Relaxed crystal structures

Mg4V3O7 (R-3), relaxed in r2SCANh:
{"group": "R-3", "cell": {"a": 7.875, "c": 14.859}, "sites": [["V", "18f", 0.283, 0.8554, 0.0002], ["Mg", "3a", 0, 0, 0], ["Mg", "3b", 0, 0, 0.5], ["Mg", "18f", 0.2869, 0.858, 0.4998], ["O", "6c", 0, 0, 0.2462], ["O", "18f", 0.2836, 0.8565, 0.2458], ["O", "18f", 0.7131, 0.1462, 0.2473]]}

Mg19Al2V6O28 (R3), relaxed in r2SCAN+U:
{"group": "R3", "cell": {"a": 7.88, "c": 29.298}, "sites": [["Al", "3a", 0, 0, 0.0004], ["V", "9b", 0.2835, 0.8554, 0.0005], ["V", "9b", 0.7142, 0.1423, -0.0003], ["Al", "3a", 0, 0, 0.248], ["Mg", "9b", 0.2824, 0.8458, 0.2455], ["Mg", "9b", 0.7173, 0.1481, 0.2491], ["Mg", "9b", 0.2794, 0.8591, 0.4998], ["Mg", "9b", 0.7201, 0.1387, 0.4994], ["Mg", "3a", 0, 0, 0.7515], ["Mg", "9b", 0.2817, 0.8523, 0.7513], ["Mg", "9b", 0.717, 0.1531, 0.7548], ["O", "3a", 0, 0, 0.1259], ["O", "9b", 0.2798, 0.8694, 0.123], ["O", "9b", 0.7117, 0.1402, 0.1254], ["O", "3a", 0, 0, 0.3783], ["O", "9b", 0.2852, 0.8559, 0.3768], ["O", "9b", 0.709, 0.1587, 0.373], ["O", "3a", 0, 0, 0.622], ["O", "9b", 0.2905, 0.8408, 0.6272], ["O", "9b", 0.713, 0.1568, 0.6204], ["O", "3a", 0, 0, 0.8744], ["O", "9b", 0.2922, 0.8487, 0.8776], ["O", "9b", 0.7233, 0.1328, 0.8778]]}

Mg4V3O7 (C2/m), relaxed in r2SCAN+U:
{"group": "C2/m", "cell": {"a": 5.19, "b": 20.88, "c": 5.259, "beta": 109.1}, "sites": [["Mg", "2a", 0, 0, 0], ["V", "4g", 0, 0.1419, 0], ["V", "4g", 0, 0.2832, 0], ["V", "4g", 0, 0.4273, 0], ["Mg", "2d", 0, 0.5, 0.5], ["Mg", "4h", 0, 0.0712, 0.5], ["Mg", "4h", 0, 0.2143, 0.5], ["Mg", "4h", 0, 0.3577, 0.5], ["O", "4i", 0.7574, 0, 0.2547], ["O", "8j", 0.2507, 0.0699, 0.2595], ["O", "8j", 0.2561, 0.2134, 0.2636], ["O", "8j", 0.2545, 0.3563, 0.2625]]}

Mg4V3O7 (I4/mmm), relaxed in r2SCAN+U:
{"group": "I4/mmm", "cell": {"a": 3.016, "c": 29.844}, "sites": [["V", "2a", 0, 0, 0], ["V", "4e", 0, 0, 0.1434], ["Mg", "4e", 0, 0, 0.2855], ["Mg", "4e", 0, 0, 0.4283], ["O", "4e", 0, 0, 0.0717], ["O", "4e", 0, 0, 0.2156], ["O", "4e", 0, 0, 0.3567], ["O", "2b", 0, 0, 0.5]]}
